Relaxed point defects in CuCdAlTe3 (Cm)

Each is one defect in a periodic cell, named by the atoms that it adds and removes. Nearby atoms may have rearranged, and its site needn't be the most stable one. Unless it was free, the lattice is the bulk crystal's, which may come from another functional.

One Te vacancy (Al8Cd8Cu8Te23, charge +2), relaxed in r2SCAN+rVV10:
47
Lattice="2.6519 8.6835 -5.6156 2.6519 -8.6835 -5.6156 -11.799 0 -5.6025" pbc="T T T"
Cu -6.176 0.002 -16.338
Te -3.24 -2.163 -13.451
Te -3.24 2.163 -13.451
Al -5.841 -2.174 -13.284
Al -5.84 2.174 -13.282
Al 0.684 -0.002 -13.157
Te -6.628 -4.333 -11.899
Te -6.615 -0.001 -11.929
Te -6.628 4.334 -11.899
Cu -9.085 0 -11.275
Cu -9.1 -4.325 -11.234
Cu -1.928 -2.159 -11.236
Cu -1.927 2.16 -11.237
Cu -9.1 4.325 -11.234
Te -9.671 -6.468 -9.986
Te -2.485 -4.341 -10.043
Te -9.544 -2.142 -10
Te -2.443 0.001 -9.998
Te -9.542 2.141 -10
Te -2.485 4.34 -10.043
Te -9.672 6.469 -9.989
Cd -5.189 0 -9.491
Cd -5.213 -4.338 -9.447
Cd 2.069 -2.176 -9.351
Cd 2.068 2.174 -9.353
Cd -5.212 4.338 -9.446
Te 1.288 -4.426 -7.793
Al -1.338 -4.344 -7.751
Te -5.895 -2.15 -7.84
Te 1.301 0.001 -7.796
Te -5.895 2.151 -7.84
Al -1.338 4.342 -7.75
Te 1.287 4.424 -7.794
Al -1.298 0 -7.69
Al -8.482 -2.202 -7.636
Al -8.481 2.202 -7.635
Te -9.299 0 -6.356
Te -2.115 -2.177 -6.323
Te -2.114 2.175 -6.321
Te -2.061 -6.457 -6.21
Te -2.062 6.453 -6.208
Cu -4.599 -2.191 -5.632
Cu -4.597 2.191 -5.632
Te -5.083 0 -4.413
Cd -0.416 -2.581 -4.155
Cd -0.414 2.581 -4.154
Cd -7.896 0 -3.89

One Te vacancy (Al8Cd8Cu8Te23, charge +1, atomic moments summing to 0.5 μB), relaxed in r2SCAN+rVV10:
47
Lattice="2.6519 8.6835 -5.6156 2.6519 -8.6835 -5.6156 -11.799 0 -5.6025" pbc="T T T"
Cu -6.185 0.002 -16.328
Te -3.214 -2.149 -13.526
Te -3.214 2.147 -13.527
Al -5.81 -2.182 -13.261
Al -5.81 2.181 -13.26
Al -0.505 0.001 -12.843
Te -6.589 -4.342 -11.879
Te -6.58 -0.001 -11.895
Te -6.589 4.342 -11.879
Cu -1.714 -2.029 -11.41
Cu -1.711 2.026 -11.413
Cu -9.081 -0.001 -11.294
Cu -9.067 -4.346 -11.232
Cu -9.067 4.345 -11.232
Te -2.402 -4.223 -10.078
Te -2.401 4.22 -10.078
Te -9.653 -6.471 -9.952
Te -9.557 -2.154 -10.03
Te -2.415 0 -9.983
Te -9.553 2.152 -10.03
Te -9.652 6.472 -9.955
Cd -5.112 -4.3 -9.44
Cd 2.05 -2.209 -9.374
Cd -5.167 0 -9.44
Cd 2.048 2.213 -9.369
Cd -5.11 4.3 -9.44
Te 1.301 -4.409 -7.774
Te -5.876 -2.157 -7.788
Te 1.312 0 -7.827
Te -5.875 2.157 -7.788
Te 1.298 4.414 -7.772
Al -1.345 -4.297 -7.724
Al -8.47 -2.218 -7.68
Al -1.286 0 -7.651
Al -8.469 2.217 -7.679
Al -1.347 4.297 -7.724
Te -9.39 -0.001 -6.485
Te -1.841 -6.443 -6.28
Te -2.168 -2.141 -6.3
Te -2.167 2.141 -6.298
Te -1.845 6.443 -6.281
Cu -4.673 -2.168 -5.491
Cu -4.672 2.165 -5.491
Cd -0.436 -2.646 -4.188
Te -5.121 -0.001 -4.217
Cd -0.433 2.647 -4.188
Cd -7.925 -0.001 -4.097

One Te vacancy (Al8Cd8Cu8Te23, charge -3, atomic moments summing to 0.5 μB), relaxed in r2SCAN+rVV10:
47
Lattice="2.6519 8.6835 -5.6156 2.6519 -8.6835 -5.6156 -11.799 0 -5.6025" pbc="T T T"
Te -3.311 -2.198 -13.505
Al -5.943 -2.178 -13.375
Al -5.905 2.161 -13.35
Te -3.278 2.154 -13.443
Te -6.693 4.349 -11.971
Te -6.702 -4.357 -11.941
Te -6.699 -0.005 -11.93
Cu -1.976 -2.227 -11.26
Cu -1.798 2.132 -11.274
Te -9.665 -6.519 -10.093
Te -2.415 -4.407 -10.001
Te -2.401 -0.027 -10.003
Te -2.355 4.307 -10.022
Cd 2.006 -2.2 -9.585
Cd -5.12 4.345 -9.588
Cd -5.169 -4.398 -9.542
Cd -5.159 -0.008 -9.508
Cd 1.98 2.263 -9.527
Te 1.333 -4.416 -7.958
Te 1.311 4.559 -7.99
Te -5.895 -2.218 -7.905
Te 1.325 0.004 -7.92
Te -5.842 2.207 -7.885
Al -8.535 -2.171 -7.84
Al -8.466 2.198 -7.786
Al -1.267 -4.309 -7.641
Al -1.302 -0.042 -7.616
Al -1.267 4.233 -7.621
Te -1.967 -6.634 -6.455
Te -2.159 6.455 -6.384
Te -9.143 0.013 -6.34
Te -1.914 -2.186 -6.155
Te -1.877 2.1 -6.129
Cu 2.536 -4.222 -5.651
Cu -4.462 -2.203 -5.714
Cu -4.425 2.131 -5.688
Cu 2.548 4.364 -5.716
Cu 2.572 -0.02 -5.607
Te -5.133 -0.04 -4.499
Te 2.14 6.648 -4.545
Te 1.824 -2.128 -4.352
Te 2.024 2.208 -4.41
Cd -7.809 -0.001 -3.853
Cd -0.342 1.499 -2.642
Al -3.638 -0.191 -2.354
Cd -1.174 -1.147 -2.258
Cu 0.104 0.114 -0.358

One Al vacancy (Al7Cd8Cu8Te24, charge -3), loosely relaxed in r2SCAN+rVV10:
47
Lattice="2.6519 8.6835 -5.6156 2.6519 -8.6835 -5.6156 -11.799 0 -5.6025" pbc="T T T"
Te -3.251 -2.112 -13.441
Te -3.251 2.108 -13.443
Al -5.851 -2.175 -13.318
Al -5.85 2.174 -13.318
Te -6.632 -4.355 -11.898
Te -6.638 -0.001 -11.893
Te -6.634 4.354 -11.899
Cu -1.834 -2.215 -11.225
Cu -1.834 2.215 -11.229
Te -9.701 -6.546 -9.993
Te -2.422 -4.362 -9.97
Te -9.677 -2.186 -10.003
Te -2.396 0 -10.001
Te -9.675 2.184 -10.003
Te -2.422 4.36 -9.969
Te -9.7 6.546 -9.993
Cd 1.927 -2.237 -9.577
Cd 1.926 2.234 -9.577
Cd -5.151 -4.386 -9.43
Cd -5.133 -0.001 -9.448
Cd -5.152 4.382 -9.43
Te 1.321 -0.002 -7.887
Te 1.292 -4.358 -7.844
Te -5.904 -2.181 -7.819
Te -5.903 2.178 -7.818
Te 1.291 4.354 -7.844
Al -8.515 -2.148 -7.688
Al -8.514 2.147 -7.687
Al -1.337 -4.39 -7.582
Al -1.289 -0.001 -7.646
Al -1.338 4.387 -7.581
Te -2.052 -6.561 -6.373
Te -2.052 6.558 -6.372
Te -2.059 -2.158 -6.268
Te -9.313 -0.001 -6.28
Te -2.06 2.155 -6.267
Cu 2.639 -0.001 -5.652
Cu 2.645 -4.374 -5.642
Cu -4.587 -2.073 -5.571
Cu -4.589 2.069 -5.568
Cu 2.644 4.373 -5.643
Te -4.906 -0.003 -4.169
Cd -7.592 -0.004 -3.967
Cd -0.631 -2.016 -3.743
Cd -0.628 2.014 -3.745
Te -1.603 0.002 -2.195
Cu -0.06 0.001 -0.174

One Al vacancy (Al7Cd8Cu8Te24, charge -2, atomic moments summing to 0.7 μB), relaxed in r2SCAN+rVV10:
47
Lattice="2.6519 8.6835 -5.6156 2.6519 -8.6835 -5.6156 -11.799 0 -5.6025" pbc="T T T"
Te -3.257 -2.129 -13.451
Te -3.257 2.123 -13.452
Al -5.868 -2.171 -13.329
Al -5.867 2.17 -13.329
Te -6.637 -4.341 -11.894
Te -6.642 0 -11.896
Te -6.638 4.339 -11.894
Cu -1.849 -2.198 -11.247
Cu -1.847 2.196 -11.248
Te -9.699 -6.537 -10.015
Te -2.423 -4.318 -9.95
Te -9.662 -2.18 -9.992
Te -2.4 -0.001 -9.999
Te -9.662 2.179 -9.991
Te -2.424 4.316 -9.953
Te -9.699 6.536 -10.015
Cd 1.937 -2.201 -9.612
Cd 1.938 2.197 -9.611
Cd -5.138 -0.002 -9.46
Cd -5.164 -4.367 -9.433
Cd -5.164 4.363 -9.435
Te 1.303 -4.325 -7.867
Te 1.32 -0.003 -7.89
Te 1.302 4.321 -7.867
Te -5.888 -2.162 -7.782
Te -5.888 2.159 -7.783
Al -8.512 -2.155 -7.671
Al -8.512 2.155 -7.671
Al -1.316 -4.376 -7.57
Al -1.286 -0.002 -7.645
Al -1.316 4.374 -7.575
Te -2.077 -6.567 -6.415
Te -2.08 6.565 -6.418
Te -9.311 0 -6.274
Te -2.043 -2.151 -6.238
Te -2.042 2.148 -6.239
Cu 2.639 -4.356 -5.655
Cu 2.638 0 -5.652
Cu 2.638 4.355 -5.655
Cu -4.578 -2.143 -5.53
Cu -4.573 2.147 -5.535
Te -4.918 0.002 -4.236
Cd -7.656 -0.003 -3.937
Cd -0.603 -2.02 -3.708
Cd -0.603 2.016 -3.706
Te -1.611 -0.003 -2.188
Cu -0.06 0 -0.166

One interstitial Te atom (Al8Cd8Cu8Te25, charge -2), loosely relaxed in r2SCAN+rVV10:
49
Lattice="2.6519 8.6835 -5.6156 2.6519 -8.6835 -5.6156 -11.799 0 -5.6025" pbc="T T T"
Te -3.306 -2.123 -13.476
Al -5.935 -1.865 -13.52
Al -5.737 2.171 -13.254
Te -3.221 2.146 -12.754
Te -6.703 -3.885 -12.262
Te -6.734 0.094 -11.936
Te -6.728 4.247 -11.932
Cu -1.931 -2.14 -11.278
Cu -1.796 2.172 -10.665
Te -6.172 -6.501 -10.462
Te -9.64 -6.515 -10.006
Te -2.399 -4.327 -10.048
Te -9.622 2.173 -9.878
Te -2.464 -0.101 -9.839
Te -2.471 4.44 -9.84
Cd -5.268 -0.009 -9.502
Cd 2.1 2.166 -9.461
Cd -5.273 4.349 -9.489
Cd 2.075 -2.143 -9.374
Cd -5.075 -4.361 -9.271
Te 1.263 -4.405 -7.932
Al -8.586 -2.476 -7.897
Te -5.984 2.167 -7.869
Te -5.961 -2.202 -7.848
Te 1.279 0.031 -7.781
Te 1.276 4.306 -7.788
Al -1.32 -4.378 -7.706
Al -1.308 -0.075 -7.563
Al -1.31 4.41 -7.566
Al -8.612 2.192 -7.415
Te -9.37 -0.444 -6.661
Te -2.108 -6.516 -6.254
Te -2.113 2.168 -6.315
Te -2.068 -2.261 -6.217
Te -2.067 6.596 -6.216
Cu 2.706 -4.42 -5.827
Cu -4.58 -2.203 -5.655
Cu -4.617 2.171 -5.691
Cu 2.598 0.008 -5.553
Cu 2.6 4.331 -5.568
Te 2.074 -2.304 -4.599
Te 2.069 6.639 -4.603
Te -5.042 -0.016 -4.433
Cd -0.563 2.174 -3.977
Cd -0.576 -2.203 -3.762
Cd -7.759 -0.056 -3.819
Te -1.392 0.062 -2.326
Al -3.975 0.03 -2.085
Cu 0.038 0.073 -0.211

One interstitial Te atom (Al8Cd8Cu8Te25, charge -1, atomic moments summing to 0.6 μB), loosely relaxed in r2SCAN+rVV10:
49
Lattice="2.6519 8.6835 -5.6156 2.6519 -8.6835 -5.6156 -11.799 0 -5.6025" pbc="T T T"
Te -3.273 -2.087 -13.499
Al -5.902 -1.872 -13.476
Al -5.949 2.14 -13.164
Te -3.459 1.779 -12.756
Te -6.723 -3.943 -12.197
Te -6.761 4.297 -11.88
Te -6.844 0.012 -11.844
Cu -1.88 -2.052 -11.307
Cu -1.813 2.225 -10.87
Te -5.904 -6.466 -10.061
Te -2.28 -4.263 -10.094
Te -9.621 -6.513 -9.992
Cd -5.009 -3.892 -9.876
Te -2.476 -0.031 -9.869
Te -2.515 4.419 -9.894
Te -9.583 2.182 -9.776
Cd 2.103 2.182 -9.497
Cd 2.024 -2.124 -9.375
Cd -5.288 -0.042 -9.442
Cd -5.306 4.326 -9.42
Te 1.289 -4.399 -7.917
Al -8.578 -2.445 -7.872
Te -5.948 -2.295 -7.835
Te 1.294 0.062 -7.78
Te -5.979 2.141 -7.807
Te 1.284 4.285 -7.768
Al -1.299 -4.348 -7.711
Al -1.292 -0.034 -7.591
Al -1.309 4.386 -7.627
Al -8.578 2.181 -7.27
Te -9.405 -0.378 -6.591
Te -2.104 -6.495 -6.294
Te -2.043 -2.236 -6.257
Te -2.079 2.182 -6.31
Te -2.031 6.589 -6.263
Cu 2.668 -4.394 -5.766
Cu -4.533 -2.232 -5.661
Cu -4.569 2.194 -5.676
Cu 2.501 0.017 -5.488
Cu 2.571 4.323 -5.517
Te 2.011 -2.29 -4.53
Te -4.947 -0.022 -4.465
Te 2.048 6.617 -4.53
Cd -7.682 -0.429 -4.319
Cd -0.53 2.182 -3.968
Cd -0.66 -2.214 -3.747
Te -1.375 0.076 -2.307
Al -3.961 0.031 -2.084
Cu -0.015 0.054 -0.146

One interstitial Al atom (Al9Cd8Cu8Te24, charge +2, atomic moments summing to 0.6 μB), loosely relaxed in r2SCAN+rVV10:
49
Lattice="2.6519 8.6835 -5.6156 2.6519 -8.6835 -5.6156 -11.799 0 -5.6025" pbc="T T T"
Te -3.255 2.151 -13.509
Te -3.263 -2.142 -13.415
Al -5.876 -2.138 -13.321
Al -5.902 2.178 -13.263
Te -6.714 -4.344 -12.022
Te -6.651 0.002 -11.892
Te -6.661 4.339 -11.893
Cu -1.873 2.219 -11.264
Cu -1.917 -2.168 -11.219
Cu -9.138 -0.005 -11.219
Te -9.618 -6.506 -9.999
Te -2.45 -4.344 -10.003
Te -9.617 -2.182 -9.999
Te -2.385 0.028 -10.017
Te -9.668 2.16 -10.014
Te -9.667 6.517 -10.015
Te -2.535 4.337 -9.885
Cd -5.261 -4.345 -9.697
Cd 2.058 -2.181 -9.463
Cd -5.116 0.085 -9.525
Cd 2.118 2.133 -9.393
Cd -5.352 4.339 -9.417
Te -5.907 -2.158 -7.894
Te 1.295 -4.343 -7.845
Te 1.329 -0.027 -7.815
Te -5.918 2.137 -7.799
Te 1.362 4.34 -7.842
Al -1.297 -4.343 -7.66
Al -1.261 0.08 -7.679
Al -8.53 2.132 -7.704
Al -8.554 -2.183 -7.648
Al -1.207 4.339 -7.602
Al -4.148 -4.346 -6.939
Te -1.983 -6.574 -6.254
Te -1.984 -2.113 -6.252
Te -9.303 -0.009 -6.275
Te -2.081 2.198 -6.274
Te -2.079 6.48 -6.273
Cu 2.631 -4.344 -5.649
Cu -4.525 -2.228 -5.65
Cu -11.789 0.001 -5.602
Cu -4.57 2.162 -5.604
Cu 2.651 4.338 -5.614
Te -5.036 -0.035 -4.402
Cd -7.767 -0.09 -3.91
Cd -0.533 -2.135 -3.775
Cd -0.596 2.179 -3.848
Te -1.323 0.025 -2.198
Al -3.912 -0.086 -2.063

Te in place of one Cu atom (Al8Cd8Cu7Te25, charge +3), loosely relaxed in r2SCAN+rVV10:
48
Lattice="2.6519 8.6835 -5.6156 2.6519 -8.6835 -5.6156 -11.799 0 -5.6025" pbc="T T T"
Te -3.24 -2.191 -13.43
Te -3.239 2.187 -13.432
Al -5.803 -2.179 -13.193
Al -5.803 2.178 -13.193
Te -6.607 -4.344 -11.863
Te -6.643 -0.001 -11.924
Te -6.607 4.343 -11.862
Cu -9.095 -4.225 -11.318
Cu -9.118 -0.001 -11.269
Cu -9.096 4.223 -11.321
Cu -1.942 -2.174 -11.206
Cu -1.943 2.167 -11.208
Te 5.243 -0.001 -11.107
Te -2.412 -4.359 -10.017
Te -9.644 -2.13 -10.003
Te -2.433 -0.003 -10.002
Te -9.643 2.129 -10.002
Te -2.409 4.352 -10.015
Cd 1.823 -2.172 -9.454
Cd -5.163 -0.004 -9.486
Cd 1.817 2.164 -9.456
Cd -5.111 -4.358 -9.445
Cd -5.11 4.356 -9.444
Te -5.849 -2.183 -7.856
Te -5.844 2.178 -7.858
Te 1.276 -4.366 -7.821
Te 1.302 -0.003 -7.816
Te 1.276 4.361 -7.824
Al -1.331 -4.34 -7.682
Al -8.424 -2.282 -7.729
Al -1.312 -0.001 -7.679
Al -8.42 2.283 -7.73
Al -1.33 4.336 -7.68
Te -8.873 0.002 -6.376
Te -2.127 -6.498 -6.307
Te -2.091 -2.169 -6.308
Te -2.09 2.166 -6.304
Te -2.126 6.493 -6.303
Cu -4.571 -2.167 -5.638
Cu -4.57 2.159 -5.635
Te -5.047 -0.004 -4.399
Te 1.985 -6.152 -4.228
Te 1.989 6.149 -4.23
Cd -0.578 -2.307 -3.949
Cd -0.577 2.301 -3.943
Cd -7.758 -0.004 -3.718
Te -1.48 -0.005 -2.46
Al -4.091 -0.003 -2.012

Te in place of one Cu atom (Al8Cd8Cu7Te25, charge +1), loosely relaxed in r2SCAN+rVV10:
48
Lattice="2.6519 8.6835 -5.6156 2.6519 -8.6835 -5.6156 -11.799 0 -5.6025" pbc="T T T"
Te -6.17 -0.019 -15.905
Te -3.289 -2.17 -13.432
Te -3.291 2.169 -13.43
Al -5.877 -2.167 -13.204
Al -5.877 2.19 -13.184
Te -6.592 -4.391 -11.842
Te -6.663 0.005 -11.848
Te -6.6 4.408 -11.833
Cu -1.933 -2.163 -11.243
Cu -1.93 2.16 -11.244
Te -2.386 -4.357 -10.047
Te -9.679 -2.186 -10.03
Te -2.432 -0.001 -10.017
Te -9.679 2.179 -10.033
Te -2.377 4.353 -10.045
Cd -5.093 -4.413 -9.458
Cd 1.699 -2.174 -9.502
Cd 1.722 2.161 -9.508
Cd -5.083 4.409 -9.455
Cd -5.159 -0.003 -9.441
Te 1.277 -4.402 -7.878
Te -5.846 -2.231 -7.896
Te -5.843 2.228 -7.897
Te 1.283 4.387 -7.884
Al -8.432 -2.242 -7.76
Te 1.29 -0.002 -7.82
Al -8.429 2.254 -7.764
Al -1.321 -4.363 -7.697
Al -1.323 -0.002 -7.689
Al -1.314 4.354 -7.694
Te -2.121 -6.561 -6.403
Te -8.885 0.008 -6.442
Te -2.124 6.551 -6.404
Te -2.079 -2.186 -6.341
Te -2.076 2.18 -6.336
Cu 2.698 -4.283 -5.749
Cu -4.556 -2.166 -5.675
Cu -4.555 2.164 -5.674
Cu 2.689 4.279 -5.75
Cu 2.647 -0.004 -5.625
Te -5.077 -0.001 -4.46
Te 1.901 -6.136 -4.171
Te 1.876 6.116 -4.165
Cd -0.649 -2.122 -3.921
Cd -0.647 2.109 -3.914
Cd -7.772 -0.001 -3.777
Te -1.296 -0.01 -2.252
Al -3.867 -0.004 -2.189

Te in place of one Cu atom (Al8Cd8Cu7Te25, charge +2, atomic moments summing to 0.7 μB), loosely relaxed in r2SCAN+rVV10:
48
Lattice="2.6519 8.6835 -5.6156 2.6519 -8.6835 -5.6156 -11.799 0 -5.6025" pbc="T T T"
Te -6.082 -0.005 -15.911
Te -3.29 -2.169 -13.461
Te -3.294 2.169 -13.46
Al -5.874 -2.208 -13.201
Al -5.877 2.213 -13.197
Te -6.664 0 -11.904
Te -6.614 -4.393 -11.847
Te -6.618 4.396 -11.843
Cu -1.958 -2.156 -11.259
Cu -1.957 2.151 -11.261
Te -2.396 -4.343 -10.041
Te -9.682 -2.168 -10.033
Te -2.442 -0.001 -10.018
Te -9.684 2.16 -10.032
Te -2.393 4.337 -10.042
Cd -5.097 -4.383 -9.455
Cd 1.706 -2.164 -9.521
Cd -5.171 -0.001 -9.473
Cd 1.714 2.158 -9.52
Cd -5.095 4.38 -9.454
Te 1.278 -4.38 -7.885
Te -5.841 -2.205 -7.874
Te -5.841 2.203 -7.873
Te 1.283 4.373 -7.884
Al -8.425 -2.275 -7.774
Te 1.28 -0.002 -7.837
Al -8.425 2.276 -7.775
Al -1.323 -4.342 -7.691
Al -1.335 -0.002 -7.687
Al -1.318 4.335 -7.692
Te -2.144 -6.543 -6.404
Te -8.869 0.001 -6.444
Te -2.146 6.532 -6.407
Te -2.07 -2.173 -6.306
Te -2.068 2.169 -6.306
Cu 2.677 -4.262 -5.752
Cu 2.654 -0.003 -5.661
Cu -4.545 2.176 -5.652
Cu 2.672 4.256 -5.747
Cu -4.548 -2.178 -5.649
Te -5.023 0 -4.445
Te 1.902 -6.145 -4.226
Te 1.896 6.14 -4.223
Cd -0.639 -2.114 -3.87
Cd -0.641 2.105 -3.866
Cd -7.735 0 -3.79
Al -3.887 -0.004 -2.128
Te -1.291 -0.006 -2.15

Te in place of one Al atom (Al7Cd8Cu8Te25, charge +1), relaxed in r2SCAN+rVV10:
48
Lattice="2.6519 8.6835 -5.6156 2.6519 -8.6835 -5.6156 -11.799 0 -5.6025" pbc="T T T"
Te -3.271 -2.179 -13.441
Te -3.272 2.175 -13.44
Al -5.873 -2.156 -13.277
Al -5.874 2.151 -13.276
Te -6.64 -4.341 -11.92
Te -6.654 -0.002 -11.889
Te -6.638 4.337 -11.919
Cu -9.109 -4.357 -11.215
Cu -2.006 -2.217 -11.212
Cu -2.007 2.213 -11.212
Cu -9.107 4.352 -11.217
Te -9.652 -6.514 -9.988
Te -2.478 -4.378 -9.967
Te -9.63 -2.177 -10.014
Te -2.432 -0.003 -10.025
Te -9.626 2.171 -10.016
Te -2.473 4.374 -9.964
Te -9.65 6.509 -9.989
Cd -5.223 -4.359 -9.476
Cd -5.166 -0.002 -9.483
Cd -5.219 4.355 -9.476
Cd 2.081 -2.218 -9.421
Cd 2.078 2.207 -9.42
Te -5.906 -2.169 -7.852
Te 1.335 -0.007 -7.864
Te -5.906 2.166 -7.853
Te 1.311 -4.37 -7.786
Te 1.312 4.363 -7.787
Al -1.289 -4.24 -7.67
Al -8.511 -2.184 -7.682
Al -1.262 -0.004 -7.719
Al -8.511 2.181 -7.682
Al -1.289 4.236 -7.663
Te -2.069 -2.1 -6.303
Te -9.277 -0.002 -6.292
Te -2.069 2.091 -6.301
Te -2.188 -6.156 -6.107
Te -2.188 6.15 -6.103
Cu -4.564 -2.207 -5.667
Cu -4.563 2.204 -5.669
Cu -11.753 -0.002 -5.585
Cu 2.649 -0.004 -5.646
Te -5.136 -0.002 -4.576
Cd -0.565 -2.275 -3.916
Cd -0.562 2.271 -3.917
Cd -7.879 -0.001 -3.816
Te -1.064 -0.001 -2.286
Te -3.92 -0.001 -2.008

Cu in place of one Te atom (Al8Cd8Cu9Te23, charge -4, atomic moments summing to 0.5 μB), loosely relaxed in r2SCAN+rVV10:
48
Lattice="2.6519 8.6835 -5.6156 2.6519 -8.6835 -5.6156 -11.799 0 -5.6025" pbc="T T T"
Te -3.352 -2.198 -13.487
Te -3.357 2.19 -13.489
Al -6.034 -1.846 -13.111
Al -6.04 1.836 -13.119
Cu -7.272 -0.005 -12.412
Te -6.588 -4.282 -11.915
Te -6.586 4.273 -11.916
Cu -9.083 -4.318 -11.326
Cu -2.047 2.078 -11.252
Cu -9.08 4.311 -11.321
Cu -2.045 -2.081 -11.249
Cu -8.876 -0.006 -10.608
Cd -5.798 -0.01 -10.389
Te -9.559 -6.461 -10.049
Te -2.467 -4.346 -10.003
Te -2.914 -0.001 -10.031
Te -2.464 4.342 -10.003
Te -9.554 6.456 -10.045
Te -9.66 -2.269 -9.87
Te -9.657 2.257 -9.871
Cd 2.178 -2.065 -9.472
Cd 2.174 2.058 -9.469
Cd -5.251 -4.279 -9.416
Cd -5.248 4.271 -9.416
Al -0.906 -0.001 -8.219
Te 1.273 -4.289 -7.88
Te -5.901 -2.01 -7.905
Te -5.901 2.001 -7.904
Te 1.275 4.284 -7.877
Al -1.35 -4.34 -7.651
Te 2.019 -0.006 -7.573
Al -1.348 4.335 -7.65
Al -8.461 -2.23 -7.549
Al -8.461 2.221 -7.549
Te -2.038 -2.122 -6.385
Te -2.04 2.117 -6.383
Te -9.274 -0.005 -6.272
Te -2.13 -6.55 -6.242
Te -2.128 6.543 -6.24
Cu -4.546 -2.188 -5.688
Cu -4.548 2.182 -5.686
Te -5.076 -0.004 -4.391
Cd -0.661 -2.227 -3.927
Cd -0.659 2.22 -3.927
Cd -7.836 -0.003 -3.791
Te -1.352 -0.003 -2.275
Al -3.968 -0.004 -2.047
Cu -0.008 -0.004 -0.042

Cu in place of one Al atom (Al7Cd8Cu9Te24, charge -2), relaxed in r2SCAN+rVV10:
48
Lattice="2.6519 8.6835 -5.6156 2.6519 -8.6835 -5.6156 -11.799 0 -5.6025" pbc="T T T"
Te -3.254 -2.139 -13.429
Te -3.255 2.131 -13.432
Al -5.856 -2.178 -13.297
Al -5.857 2.174 -13.298
Te -6.635 -4.362 -11.903
Te -6.64 -0.001 -11.895
Te -6.636 4.356 -11.903
Cu -1.866 -2.199 -11.219
Cu -1.871 2.198 -11.225
Te -9.686 -6.535 -9.983
Te -2.424 -4.361 -9.976
Te -9.663 -2.187 -10.008
Te -2.411 -0.001 -9.994
Te -9.661 2.184 -10.008
Te -2.428 4.355 -9.975
Te -9.684 6.531 -9.983
Cd -5.16 -4.385 -9.451
Cd 1.97 -2.215 -9.533
Cd -5.151 -0.004 -9.458
Cd 1.968 2.208 -9.533
Cd -5.164 4.378 -9.45
Te 1.317 -0.004 -7.865
Te 1.305 -4.361 -7.84
Te -5.907 -2.188 -7.845
Te -5.905 2.181 -7.844
Te 1.303 4.356 -7.841
Al -8.514 -2.155 -7.688
Al -8.512 2.15 -7.688
Al -1.315 -4.398 -7.614
Al -1.292 -0.002 -7.649
Al -1.316 4.394 -7.613
Te -2.067 -6.558 -6.331
Te -2.062 -2.175 -6.278
Te -9.296 -0.002 -6.283
Te -2.063 2.17 -6.279
Te -2.065 6.554 -6.328
Cu 2.656 -4.371 -5.639
Cu -4.576 -2.136 -5.615
Cu 2.647 -0.002 -5.64
Cu -4.577 2.13 -5.613
Cu 2.655 4.367 -5.64
Te -5.007 -0.003 -4.327
Cd -7.695 -0.005 -3.902
Cd -0.617 -2.079 -3.797
Cd -0.615 2.073 -3.797
Te -1.429 -0.003 -2.194
Cu -3.976 0.001 -2.016
Cu -0.015 -0.001 -0.077

Cu in place of one Al atom (Al7Cd8Cu9Te24, charge -1, atomic moments summing to 0.8 μB), relaxed in r2SCAN+rVV10:
48
Lattice="2.6519 8.6835 -5.6156 2.6519 -8.6835 -5.6156 -11.799 0 -5.6025" pbc="T T T"
Te -3.257 -2.153 -13.444
Te -3.256 2.147 -13.445
Al -5.864 -2.178 -13.298
Al -5.864 2.173 -13.299
Te -6.636 -4.352 -11.894
Te -6.642 -0.002 -11.895
Te -6.639 4.344 -11.896
Cu -1.875 -2.188 -11.242
Cu -1.875 2.186 -11.244
Te -9.681 -6.517 -9.993
Te -2.412 -4.339 -9.982
Te -9.668 -2.179 -9.999
Te -2.398 -0.001 -10.002
Te -9.669 2.173 -9.999
Te -2.413 4.337 -9.982
Te -9.679 6.512 -9.993
Cd 1.986 -2.188 -9.562
Cd 1.985 2.18 -9.561
Cd -5.159 -4.361 -9.453
Cd -5.145 -0.004 -9.468
Cd -5.162 4.355 -9.455
Te 1.323 -0.004 -7.871
Te 1.308 4.317 -7.853
Te 1.308 -4.323 -7.849
Te -5.9 -2.17 -7.817
Te -5.899 2.164 -7.818
Al -8.516 -2.164 -7.68
Al -1.281 -0.002 -7.655
Al -8.515 2.158 -7.681
Al -1.302 -4.356 -7.618
Al -1.302 4.351 -7.619
Te -2.079 -6.546 -6.377
Te -2.078 6.54 -6.377
Te -2.069 -2.154 -6.257
Te -9.305 -0.002 -6.293
Te -2.068 2.149 -6.257
Cu 2.655 -4.352 -5.644
Cu -4.587 -2.14 -5.58
Cu 2.65 -0.002 -5.642
Cu -4.586 2.137 -5.581
Cu 2.652 4.347 -5.646
Te -5.055 -0.001 -4.31
Cd -7.775 -0.003 -3.902
Cd -0.615 -2.103 -3.772
Cd -0.616 2.099 -3.771
Te -1.394 -0.003 -2.159
Cu -3.93 -0.002 -2.034
Cu -0.002 -0.002 -0.031
